Relaxed structures: Im-3m W(110) on F-43m CuI(100)

15 cells of W(110) on 6 of CuI(100), with [1-1-5] along [01-1]; the film is strained by +3.8% and −2.2% in the plane and −0.5% along its normal. The learned potential PET-MAD placed the film on the substrate, for up to three pairs of terminations. DFT then relaxed up to 6 Å on each side of the interface, with the rest of the substrate held and the rest of the film rigid, and the same atoms of each slab alone.

The interface (Cu42I42W90), relaxed in r2SCAN+rVV10:
174
Lattice="0 8.4643 0 -12.6964 -4.2321 0 0 0 48" pbc="T T F"
I -8.481 2.108 7.221
I -0.016 2.108 7.221
I -4.248 6.34 7.221
Cu -4.236 -0.808 9.32
Cu -8.468 0.801 9.324
Cu -0.004 0.801 9.324
Cu -8.468 3.424 9.32
Cu -0.004 3.424 9.32
Cu -4.236 5.033 9.324
I -10.586 -0.002 10.542
I -6.351 0.002 10.541
I -2.121 -0.002 10.542
I -10.583 4.234 10.541
I -6.353 4.23 10.542
I -2.118 4.234 10.541
Cu -10.57 -2.117 12.047
Cu -6.355 -2.117 12.043
Cu -10.587 2.115 12.043
Cu -6.338 2.115 12.047
Cu -2.122 2.115 12.043
Cu -2.106 6.347 12.047
I -8.464 -2.116 13.547
I -8.464 2.116 13.547
I -4.232 2.116 13.547
I 0 2.116 13.547
I -4.232 6.348 13.547
I 0 6.348 13.547
Cu -8.464 0 15.043
Cu -4.232 0 15.043
Cu 0 0 15.043
Cu -8.464 4.232 15.043
Cu -4.232 4.232 15.043
Cu 0 4.232 15.043
I -10.58 0 16.54
I -6.348 0 16.54
I -2.116 0 16.54
I -10.58 4.232 16.54
I -6.348 4.232 16.54
I -2.116 4.232 16.54
Cu -10.58 -2.116 18.036
Cu -6.348 -2.116 18.036
Cu -10.58 2.116 18.036
Cu -6.348 2.116 18.036
Cu -2.116 2.116 18.036
Cu -2.116 6.348 18.036
I -8.464 -2.116 19.532
I -8.464 2.116 19.532
I -4.232 2.116 19.532
I 0 2.116 19.532
I -4.232 6.348 19.532
I 0 6.348 19.532
Cu -8.464 0 21.028
Cu -4.232 0 21.028
Cu 0 0 21.028
Cu -8.464 4.232 21.028
Cu -4.232 4.232 21.028
Cu 0 4.232 21.028
I -10.58 0 22.525
I -6.348 0 22.525
I -2.116 0 22.525
I -10.58 4.232 22.525
I -6.348 4.232 22.525
I -2.116 4.232 22.525
Cu -10.534 -2.12 23.999
Cu -6.612 2.115 23.976
Cu -6.182 6.365 24.004
Cu -1.978 6.354 23.999
Cu -10.605 2.131 24.086
Cu -2.274 2.126 24.052
I -12.688 -2.174 25.4
I -4.489 2.118 25.399
I -8.357 -2.142 25.467
I -4.058 6.296 25.494
I -8.55 1.886 25.591
I -0.017 6.241 25.679
I -6.075 -0.159 27.629
I -10.276 4.212 27.616
I -2.505 3.733 27.666
Cu -0.4 7.834 27.729
Cu -11.922 -1.658 27.82
Cu -9.291 -0.923 27.801
Cu -5.901 3.064 27.802
Cu -7.363 5.212 27.825
Cu -2.809 7.065 27.794
W -12.103 -3.411 29.77
W -9.518 -2.533 29.787
W -7.022 -1.614 29.824
W -4.429 -0.807 29.808
W -11.211 -0.213 29.806
W -1.929 0.057 29.795
W -8.704 0.636 29.834
W -3.611 2.287 29.836
W -0.985 3.1 29.83
W -7.827 3.624 29.76
W -5.351 4.607 29.772
W -0.216 6.189 29.841
W -6.148 1.441 29.861
W -10.367 2.772 29.904
W -2.801 5.397 29.851
W -11.638 -1.826 31.983
W -9.111 -0.958 31.987
W -6.577 -0.112 32.029
W -4.044 0.734 32.003
W -10.805 1.263 32.046
W -1.49 1.577 31.997
W -8.265 2.138 32.023
W -5.734 3.026 31.991
W -12.504 3.538 31.981
W -3.195 3.831 31.99
W -9.956 4.385 32.005
W -0.648 4.674 31.996
W -7.429 5.23 31.974
W -4.889 6.107 31.996
W -2.353 6.959 31.999
W -12.075 -3.364 34.216
W -9.537 -2.52 34.213
W -7.002 -1.669 34.218
W -4.46 -0.822 34.22
W -11.233 -0.266 34.224
W -1.918 0.022 34.222
W -8.689 0.583 34.231
W -6.151 1.439 34.224
W -3.615 2.287 34.217
W -10.387 2.844 34.226
W -1.075 3.12 34.216
W -7.843 3.694 34.22
W -5.306 4.543 34.214
W -2.766 5.386 34.219
W -0.233 6.231 34.223
W -11.654 -1.811 36.445
W -9.115 -0.964 36.445
W -6.576 -0.118 36.445
W -4.037 0.729 36.445
W -10.808 1.293 36.445
W -1.497 1.575 36.445
W -8.269 2.139 36.445
W -5.729 2.986 36.445
W -12.501 3.55 36.445
W -3.19 3.832 36.445
W -9.962 4.396 36.445
W -0.651 4.679 36.445
W -7.422 5.243 36.445
W -4.883 6.089 36.445
W -2.344 6.936 36.445
W -12.078 -3.363 38.662
W -9.539 -2.516 38.662
W -7 -1.67 38.662
W -4.46 -0.823 38.662
W -11.232 -0.259 38.662
W -1.921 0.023 38.662
W -8.693 0.587 38.662
W -6.153 1.434 38.662
W -3.614 2.28 38.662
W -10.386 2.845 38.662
W -1.075 3.127 38.662
W -7.846 3.691 38.662
W -5.307 4.537 38.662
W -2.768 5.384 38.662
W -0.228 6.23 38.662
W -11.656 -1.81 40.794
W -9.117 -0.964 40.794
W -6.578 -0.117 40.794
W -4.038 0.729 40.794
W -10.81 1.294 40.794
W -1.499 1.576 40.794
W -8.271 2.14 40.794
W -5.731 2.986 40.794
W -12.503 3.551 40.794
W -3.192 3.833 40.794
W -9.963 4.397 40.794
W -0.653 4.679 40.794
W -7.424 5.244 40.794
W -4.885 6.09 40.794
W -2.346 6.936 40.794

The strained slab of Im-3m W(110) alone (W90), relaxed in r2SCAN+rVV10:
90
Lattice="0 8.4643 0 -12.6964 -4.2321 0 0 0 24" pbc="T T F"
W -12.079 -3.372 6.514
W -9.54 -2.525 6.514
W -7.001 -1.679 6.514
W -4.462 -0.833 6.514
W -11.233 -0.268 6.514
W -1.923 0.014 6.514
W -8.694 0.578 6.514
W -6.154 1.425 6.514
W -3.615 2.271 6.514
W -10.387 2.836 6.514
W -1.076 3.117 6.515
W -7.847 3.682 6.514
W -5.308 4.528 6.514
W -2.769 5.375 6.514
W -0.23 6.221 6.514
W -11.656 -1.82 8.658
W -9.117 -0.973 8.658
W -6.578 -0.127 8.658
W -4.039 0.719 8.658
W -10.81 1.284 8.658
W -1.499 1.566 8.658
W -8.271 2.13 8.658
W -5.732 2.977 8.658
W -12.503 3.541 8.658
W -3.192 3.823 8.658
W -9.964 4.387 8.658
W -0.653 4.669 8.658
W -7.424 5.234 8.658
W -4.885 6.08 8.658
W -2.346 6.927 8.658
W -12.08 -3.372 10.888
W -9.54 -2.525 10.888
W -7.001 -1.679 10.888
W -4.462 -0.832 10.888
W -11.233 -0.268 10.888
W -1.922 0.014 10.888
W -8.694 0.578 10.888
W -6.155 1.425 10.888
W -3.615 2.271 10.888
W -10.387 2.835 10.888
W -1.076 3.118 10.888
W -7.847 3.682 10.888
W -5.308 4.528 10.888
W -2.769 5.375 10.888
W -0.23 6.221 10.888
W -11.656 -1.82 13.113
W -9.117 -0.973 13.113
W -6.578 -0.127 13.113
W -4.038 0.72 13.113
W -10.81 1.284 13.113
W -1.499 1.566 13.113
W -8.271 2.13 13.113
W -5.731 2.977 13.113
W -12.503 3.541 13.113
W -3.192 3.823 13.113
W -9.963 4.388 13.113
W -0.653 4.67 13.113
W -7.424 5.234 13.113
W -4.885 6.08 13.113
W -2.345 6.927 13.113
W -12.08 -3.371 15.33
W -9.541 -2.525 15.33
W -7.002 -1.679 15.33
W -4.462 -0.832 15.33
W -11.234 -0.268 15.33
W -1.923 0.014 15.33
W -8.694 0.578 15.33
W -6.155 1.425 15.33
W -3.616 2.271 15.33
W -10.387 2.836 15.33
W -1.076 3.118 15.33
W -7.848 3.682 15.33
W -5.309 4.529 15.33
W -2.769 5.375 15.33
W -0.23 6.221 15.33
W -11.658 -1.819 17.462
W -9.119 -0.972 17.462
W -6.579 -0.126 17.462
W -4.04 0.72 17.462
W -10.812 1.285 17.462
W -1.501 1.567 17.462
W -8.272 2.131 17.462
W -5.733 2.978 17.462
W -12.504 3.542 17.462
W -3.194 3.824 17.462
W -9.965 4.388 17.462
W -0.654 4.67 17.462
W -7.426 5.235 17.462
W -4.887 6.081 17.462
W -2.347 6.928 17.462

The interface (Cu42I42W90), relaxed in r2SCAN+rVV10:
174
Lattice="0 8.4643 0 -12.6964 -4.2321 0 0 0 46.08" pbc="T T F"
I -8.351 -2.181 7.048
I -8.586 2.044 7.036
I -0.122 2.044 7.036
I -12.583 2.051 7.048
I -4.119 2.051 7.048
I -4.354 6.276 7.036
Cu -10.589 -1.367 7.845
Cu -6.357 2.865 7.845
Cu -2.124 7.097 7.845
Cu -12.677 -0.077 8.53
Cu -8.49 -0.07 8.537
Cu -4.213 -0.077 8.53
Cu -8.445 4.155 8.53
Cu -4.258 4.162 8.537
Cu -0.026 8.394 8.537
I -6.351 -0.013 10.136
I -10.583 4.219 10.136
I -2.119 4.219 10.136
I -10.584 -0.007 10.192
I -2.12 -0.007 10.192
I -6.352 4.225 10.192
Cu -10.58 -2.116 11.66
Cu -6.348 -2.116 11.66
Cu -10.58 2.116 11.66
Cu -6.348 2.116 11.66
Cu -2.116 2.116 11.66
Cu -2.116 6.348 11.66
I -8.464 -2.116 13.156
I -8.464 2.116 13.156
I -4.232 2.116 13.156
I 0 2.116 13.156
I -4.232 6.348 13.156
I 0 6.348 13.156
Cu -8.464 0 14.652
Cu -4.232 0 14.652
Cu 0 0 14.652
Cu -8.464 4.232 14.652
Cu -4.232 4.232 14.652
Cu 0 4.232 14.652
I -10.58 0 16.149
I -6.348 0 16.149
I -2.116 0 16.149
I -10.58 4.232 16.149
I -6.348 4.232 16.149
I -2.116 4.232 16.149
Cu -10.58 -2.116 17.645
Cu -6.348 -2.116 17.645
Cu -10.58 2.116 17.645
Cu -6.348 2.116 17.645
Cu -2.116 2.116 17.645
Cu -2.116 6.348 17.645
I -8.464 -2.116 19.141
I -8.464 2.116 19.141
I -4.232 2.116 19.141
I 0 2.116 19.141
I -4.232 6.348 19.141
I 0 6.348 19.141
Cu -8.464 0 20.638
Cu -4.232 0 20.638
Cu 0 0 20.638
Cu -8.464 4.232 20.638
Cu -4.232 4.232 20.638
Cu 0 4.232 20.638
I -2.121 -0.052 22.149
I -10.584 -0.017 22.077
I -6.331 0.045 22.102
I -10.566 4.215 22.084
I -6.333 4.302 22.145
I -2.126 4.103 22.19
Cu -10.509 -2.133 23.547
Cu -6.276 -2.025 23.641
Cu -10.591 2.096 23.558
Cu -6.348 2.168 23.581
Cu -2.08 6.234 23.617
Cu -2.235 1.885 23.902
I -12.616 -2.142 25.016
I -8.478 1.797 24.989
I -8.426 -2.127 25.05
I -12.64 2.331 25.077
I -4.172 6.537 25.172
I -4.368 2.359 25.262
Cu -12.035 0.071 26.214
Cu -2.838 0.329 26.165
Cu -8.671 4.025 26.226
W -12.445 -1.611 28.068
W -9.933 -0.657 28.128
W -4.868 1.079 28.107
W -11.643 1.636 28.111
W -2.299 1.883 28.136
W -9.075 2.378 28.081
W -6.54 3.291 28.135
W -10.779 4.666 28.149
W -8.245 5.639 28.08
W -5.695 6.397 28.109
W -3.15 7.14 28.096
W -0.641 8.046 28.087
W -7.377 0.191 28.161
W -4.002 4.102 28.165
W -1.478 4.94 28.155
W -10.352 -2.225 30.26
W -7.803 -1.361 30.286
W -5.264 -0.536 30.261
W -12.039 0.025 30.27
W -2.735 0.309 30.258
W -9.518 0.874 30.28
W -0.203 1.138 30.278
W -6.968 1.729 30.27
W -4.426 2.568 30.276
W -11.191 3.146 30.277
W -1.868 3.417 30.285
W -8.657 3.986 30.264
W -6.135 4.836 30.26
W -3.586 5.656 30.289
W -1.042 6.518 30.262
W -12.463 -1.527 32.498
W -9.93 -0.674 32.497
W -7.385 0.17 32.499
W -4.849 1.016 32.496
W -11.621 1.582 32.499
W -2.311 1.86 32.503
W -9.08 2.431 32.498
W -6.541 3.277 32.498
W -4.002 4.122 32.499
W -10.77 4.685 32.497
W -1.461 4.965 32.501
W -8.234 5.534 32.496
W -5.695 6.38 32.501
W -3.154 7.223 32.499
W -0.619 8.071 32.494
W -10.35 -2.227 34.724
W -7.81 -1.381 34.724
W -5.271 -0.534 34.724
W -12.042 0.03 34.724
W -2.732 0.312 34.724
W -9.503 0.876 34.724
W -0.192 1.159 34.724
W -6.964 1.723 34.724
W -4.425 2.569 34.724
W -11.196 3.134 34.724
W -1.885 3.416 34.724
W -8.657 3.98 34.724
W -6.117 4.826 34.724
W -3.578 5.673 34.724
W -1.039 6.519 34.724
W -12.466 -1.522 36.941
W -9.927 -0.676 36.941
W -7.388 0.171 36.941
W -4.848 1.017 36.941
W -11.62 1.582 36.941
W -2.309 1.864 36.941
W -9.081 2.428 36.941
W -6.541 3.275 36.941
W -4.002 4.121 36.941
W -10.773 4.685 36.941
W -1.463 4.967 36.941
W -8.234 5.532 36.941
W -5.695 6.378 36.941
W -3.156 7.224 36.941
W -0.616 8.071 36.941
W -10.351 -2.226 39.073
W -7.812 -1.38 39.073
W -5.273 -0.534 39.073
W -12.044 0.031 39.073
W -2.734 0.313 39.073
W -9.505 0.877 39.073
W -0.194 1.159 39.073
W -6.966 1.724 39.073
W -4.426 2.57 39.073
W -11.198 3.134 39.073
W -1.887 3.416 39.073
W -8.659 3.981 39.073
W -6.119 4.827 39.073
W -3.58 5.673 39.073
W -1.041 6.52 39.073
